Relaxed surfaces of CaIr2 (Fd-3m)

Miller indices refer to the conventional cell with roughly a = 7.5 Å. A slab's termination, or an adsorbate's site, needn't be the most stable one. Unless it was free, the lattice is the bulk crystal's, which may come from another functional.

A (111) slab with Ca3 beyond the crystal's formula (Ca14Ir22, net moment 2.5 μB), relaxed in r2SCAN:
36
Lattice="5.3245 0 0 0 9.2223 0 0 0 29.1491" pbc="T T F"
Ca 1.331 3.899 7.817
Ca 1.331 7.218 8.741
Ca 3.993 1.965 8.766
Ir 1.331 2.274 10.208
Ir 2.698 4.672 10.19
Ir 5.289 4.672 10.19
Ir 3.993 6.927 10.26
Ir 0.052 0.016 10.363
Ir 2.61 0.016 10.363
Ca 3.993 2.329 11.908
Ca 1.331 6.911 11.919
Ir 1.331 3.87 12.304
Ir 3.993 8.441 12.408
Ca 3.993 5.384 12.944
Ca 1.331 0.784 13.015
Ir 1.331 5.369 14.547
Ir 3.993 0.779 14.602
Ir 0 3.074 14.575
Ir 2.662 3.074 14.575
Ir 0 7.685 14.575
Ir 2.662 7.685 14.575
Ca 3.993 5.365 16.134
Ca 1.331 0.764 16.205
Ir 1.331 6.93 16.741
Ir 3.993 2.279 16.845
Ca 1.331 3.819 17.241
Ca 3.993 8.46 17.23
Ir 2.714 6.132 18.786
Ir 5.273 6.132 18.786
Ir 3.993 3.874 18.941
Ir 1.331 8.443 18.89
Ir 0.036 1.476 18.959
Ir 2.626 1.476 18.959
Ca 1.331 4.183 20.384
Ca 3.993 8.152 20.408
Ca 3.993 2.249 21.332

A (111) slab with CaIr beyond the crystal's formula (Ca6Ir11, net moment 0.9 μB), relaxed in r2SCAN:
17
Lattice="5.3245 0 0 -2.6622 4.6111 0 0 0 26.9754" pbc="T T F"
Ca 1.331 2.306 7.666
Ir 2.689 0.015 9.174
Ir 5.298 0.015 9.174
Ir 3.993 2.275 9.174
Ca 1.331 2.306 10.834
Ir -1.331 3.843 11.291
Ca 3.993 0.769 11.879
Ir 1.331 0.769 13.488
Ir 0 3.074 13.488
Ir 2.662 3.074 13.488
Ca 3.993 0.769 15.096
Ir 1.331 2.306 15.685
Ca -1.331 3.843 16.141
Ir -0.027 1.522 17.801
Ir 2.689 1.522 17.801
Ir 1.331 3.874 17.801
Ca -1.331 3.843 19.31

A (111) slab with Ca4 beyond the crystal's formula (Ca12Ir16, net moment 1.6 μB), relaxed in r2SCAN:
28
Lattice="5.3245 0 0 0 9.2223 0 0 0 24.8017" pbc="T T F"
Ca 3.993 8.63 7.493
Ca 1.331 3.678 7.646
Ir 1.331 0.755 8.084
Ca 3.993 2.3 8.811
Ca 1.331 6.943 8.802
Ir 2.677 0.016 10.211
Ir 5.31 0.016 10.211
Ir 1.331 2.29 10.249
Ir 2.691 4.63 10.244
Ir 5.296 4.63 10.244
Ir 3.993 6.879 10.267
Ca 3.993 2.306 11.889
Ca 1.331 6.929 11.913
Ir 1.331 3.843 12.401
Ir 3.993 8.454 12.401
Ca 1.331 0.756 12.889
Ca 3.993 5.38 12.913
Ir 3.993 0.806 14.534
Ir 2.691 3.055 14.558
Ir 5.296 3.055 14.558
Ir 1.331 5.396 14.553
Ir 2.677 7.67 14.591
Ir 5.31 7.67 14.591
Ca 1.331 0.742 15.999
Ca 3.993 5.386 15.99
Ir 1.331 6.93 16.718
Ca 1.331 4.007 17.155
Ca 3.993 8.277 17.309

A (111) slab with Ca3Ir beyond the crystal's formula (Ca8Ir11, net moment 2.4 μB), relaxed in r2SCAN:
19
Lattice="5.3245 0 0 -2.6622 4.6111 0 0 0 29.1491" pbc="T T F"
Ca -1.331 3.843 7.745
Ca 1.331 2.306 8.919
Ir 2.698 0.021 10.252
Ir 5.289 0.021 10.252
Ir 3.993 2.264 10.252
Ca 1.331 2.306 11.965
Ir -1.331 3.843 12.353
Ca 3.993 0.769 12.988
Ir 1.331 0.769 14.575
Ir 0 3.074 14.575
Ir 2.662 3.074 14.575
Ca 3.993 0.769 16.161
Ir 1.331 2.306 16.796
Ca -1.331 3.843 17.184
Ir -0.036 1.516 18.897
Ir 2.698 1.516 18.897
Ir 1.331 3.884 18.897
Ca -1.331 3.843 20.23
Ca 1.331 2.306 21.404

A (111) slab with Ca6 beyond the crystal's formula (Ca16Ir20, net moment 0.2 μB), relaxed in r2SCAN:
36
Lattice="5.3245 0 0 0 9.2223 0 0 0 29.1491" pbc="T T F"
Ca 0.476 3.669 7.6
Ca 3.592 1.118 8.278
Ca 1.254 7.363 8.572
Ca 2.923 4.523 9.514
Ir 1.159 2.304 10.173
Ir 0.212 4.885 10.22
Ir 4.155 7.021 10.172
Ir 5.296 0.081 10.317
Ir 2.515 0.018 10.423
Ca 3.918 2.287 11.864
Ca 1.379 6.95 11.926
Ir 1.239 3.775 12.335
Ir 3.98 8.493 12.426
Ca 4.018 5.406 12.944
Ca 1.28 0.784 13.038
Ir 3.962 0.778 14.598
Ir 0 3.074 14.575
Ir 2.662 3.074 14.575
Ir 1.363 5.37 14.551
Ir 0 7.685 14.575
Ir 2.662 7.685 14.575
Ca 4.045 5.364 16.111
Ca 1.306 0.743 16.205
Ir 1.345 6.877 16.723
Ir 4.086 2.373 16.814
Ca 3.946 8.421 17.223
Ca 1.407 3.861 17.285
Ir 2.809 6.131 18.726
Ir 0.028 6.067 18.832
Ir 5.112 1.264 18.929
Ir 4.166 3.844 18.976
Ir 1.169 8.349 18.977
Ca 2.402 1.625 19.635
Ca 4.071 8.008 20.577
Ca 1.732 5.03 20.871
Ca 4.848 2.48 21.549
